Relaxed surfaces of MoNb2O3 (P4/mmm)

Miller indices refer to the conventional cell with roughly a = 4.2 Å, c = 8.3 Å. A slab's termination, or an adsorbate's site, needn't be the most stable one. Unless it was free, the lattice is the bulk crystal's, which may come from another functional.

A (001) slab (4 Mo, 8 Nb and 12 O atoms), relaxed in RPBE with the first 12 atoms held:
24
Lattice="5.9716 0 0 0 5.9688 0 0 0 21.1719" pbc="T T F"
O 0 0 6.008
O 2.986 2.984 6.008
Mo 1.493 1.492 6.212
Mo 4.479 1.492 6.212
Mo 1.493 4.477 6.212
Mo 4.479 4.477 6.212
Nb 2.986 0 8.212
Nb 0 2.984 8.212
O 1.493 1.492 8.262
O 4.479 1.492 8.262
O 1.493 4.477 8.262
O 4.479 4.477 8.262
O 0 0 10.338
O 2.986 2.984 10.338
Nb 1.493 1.492 10.481
Nb 4.479 1.492 10.481
Nb 1.493 4.477 10.481
Nb 4.479 4.477 10.481
Nb 2.986 0 12.411
Nb 0 2.984 12.411
O 1.493 1.492 12.521
O 4.479 1.492 12.521
O 1.493 4.477 12.521
O 4.479 4.477 12.521

A (001) slab (4 Mo, 8 Nb and 12 O atoms), relaxed in RPBE with the first 12 atoms held:
24
Lattice="5.9716 0 0 0 5.9688 0 0 0 21.1719" pbc="T T F"
O 1.493 1.492 6.236
O 4.479 1.492 6.236
O 1.493 4.477 6.236
O 4.479 4.477 6.236
Nb 2.986 0 6.342
Nb 0 2.984 6.342
O 0 0 8.3
Nb 1.493 1.492 8.3
Nb 4.479 1.492 8.3
O 2.986 2.984 8.3
Nb 1.493 4.477 8.3
Nb 4.479 4.477 8.3
O 1.493 1.492 10.479
O 4.479 1.492 10.479
O 1.493 4.477 10.479
O 4.479 4.477 10.479
Nb 2.986 0 10.642
Nb 0 2.984 10.642
Mo 1.493 1.492 12.547
Mo 4.479 1.492 12.547
Mo 1.493 4.477 12.547
Mo 4.479 4.477 12.547
O 0 0 12.818
O 2.986 2.984 12.818

A (001) slab with N added as an adsorbate (4 Mo, 1 N, 8 Nb and 12 O atoms), relaxed in RPBE with the first 12 atoms held:
25
Lattice="0 5.9688 0 -5.9716 0 0 0 0 21.1719" pbc="T T F"
O -4.479 1.492 6.236
O -1.493 1.492 6.236
O -4.479 4.477 6.236
O -1.493 4.477 6.236
Nb -2.986 0 6.342
Nb 0 2.984 6.342
O 0 0 8.3
Nb -4.479 1.492 8.3
Nb -1.493 1.492 8.3
O -2.986 2.984 8.3
Nb -4.479 4.477 8.3
Nb -1.493 4.477 8.3
Nb -2.985 0 10.549
O -4.497 1.511 10.477
O -1.474 1.51 10.477
Nb 0 2.984 10.55
O -4.497 4.458 10.477
O -1.474 4.458 10.477
Mo -4.347 1.344 12.564
Mo -1.622 1.344 12.565
Mo -4.347 4.625 12.564
Mo -1.622 4.625 12.565
O -5.97 0 12.81
O -2.985 2.984 12.755
N -2.984 0.001 13.571

A (001) slab (4 Mo, 8 Nb and 12 O atoms), relaxed in RPBE with the first 12 atoms held:
24
Lattice="0 5.9688 0 -5.9716 0 0 0 0 21.1719" pbc="T T F"
O -4.479 1.492 6.236
O -1.493 1.492 6.236
O -4.479 4.477 6.236
O -1.493 4.477 6.236
Nb -2.986 0 6.342
Nb 0 2.984 6.342
O 0 0 8.3
Nb -4.479 1.492 8.3
Nb -1.493 1.492 8.3
O -2.986 2.984 8.3
Nb -4.479 4.477 8.3
Nb -1.493 4.477 8.3
O -4.494 1.507 10.497
O -1.477 1.507 10.497
O -4.494 4.462 10.497
O -1.477 4.462 10.497
Nb -2.985 0 10.564
Nb 0 2.984 10.611
Mo -4.299 1.314 12.566
Mo -1.67 1.314 12.567
Mo -4.299 4.655 12.566
Mo -1.67 4.655 12.567
O -5.97 0 12.854
O -2.985 2.984 12.856
